Relaxed structures: Pm-3m NdCd(100) on Fm-3m BaO(100)

1 cell of NdCd(100) on 1 of BaO(100), with [001] along [011]; the film is strained by +2.0% and +2.0% in the plane and −4.4% along its normal. The learned potential PET-MAD placed the film on the substrate, for up to three pairs of terminations. DFT then relaxed up to 6 Å on each side of the interface, with the rest of the substrate held and the rest of the film rigid, and the same atoms of each slab alone.

The interface (7 Ba, 4 Cd, 4 Nd and 7 O atoms), relaxed in r2SCAN+rVV10:
22
Lattice="3.9007 0 0 0 3.9007 0 0 0 46.08" pbc="T T F"
Ba 3.9 3.9 6.727
O 1.946 1.942 6.865
O 3.893 0.004 9.399
Ba 1.953 1.954 9.457
Ba 0 0 12.237
O 1.95 1.95 12.237
O 0 0 14.995
Ba 1.95 1.95 14.995
Ba 0 0 17.753
O 1.95 1.95 17.753
Ba 1.954 1.949 20.466
O 0.002 3.897 20.566
Ba 0.008 3.897 23.223
O 1.958 1.947 23.497
Nd 1.961 1.946 25.81
Cd 0.011 3.895 27.601
Nd 1.962 1.945 29.623
Cd 0.013 3.894 31.576
Nd 1.963 1.944 33.404
Cd 0.017 3.894 35.361
Nd 1.964 1.937 37.331
Cd 0.017 3.885 39.165

The strained slab of Pm-3m NdCd(100) alone (4 Cd and 4 Nd atoms), relaxed in r2SCAN+rVV10:
8
Lattice="3.9007 0 0 0 3.9007 0 0 0 26.88" pbc="T T F"
Nd 1.969 1.943 6.912
Cd 0.019 3.894 8.581
Nd 1.968 1.946 10.581
Cd 0.018 3.897 12.506
Nd 1.968 1.947 14.334
Cd 0.021 3.897 16.291
Nd 1.969 1.939 18.261
Cd 0.021 3.888 20.095

The interface (7 Ba, 4 Cd, 4 Nd and 7 O atoms), relaxed in r2SCAN+rVV10:
22
Lattice="3.9007 0 0 0 3.9007 0 0 0 46.08" pbc="T T F"
Ba 3.9 3.9 6.862
O 1.946 1.942 7
O 3.893 0.004 9.534
Ba 1.953 1.954 9.592
Ba 0 0 12.372
O 1.95 1.95 12.372
O 0 0 15.13
Ba 1.95 1.95 15.13
Ba 0 0 17.888
O 1.95 1.95 17.888
O 0.003 0.002 20.684
Ba 1.952 1.95 20.66
O 1.954 1.952 23.342
Ba 0.003 0 23.424
Cd 1.954 1.952 25.757
Nd 0.004 0.002 27.701
Cd 1.954 1.953 29.678
Nd 0.004 0.003 31.513
Cd 1.954 1.954 33.341
Nd 0.001 0.002 35.275
Cd 1.956 1.95 37.303
Nd 0.005 3.898 39.055

The strained slab of Pm-3m NdCd(100) alone (4 Cd and 4 Nd atoms), relaxed in r2SCAN+rVV10:
8
Lattice="3.9007 0 0 0 3.9007 0 0 0 26.88" pbc="T T F"
Cd 1.954 1.956 6.922
Nd 0.003 0.006 8.711
Cd 1.952 1.958 10.657
Nd 0.001 0.009 12.539
Cd 1.952 1.959 14.367
Nd 3.899 0.007 16.301
Cd 1.954 1.955 18.328
Nd 0.003 0.003 20.081
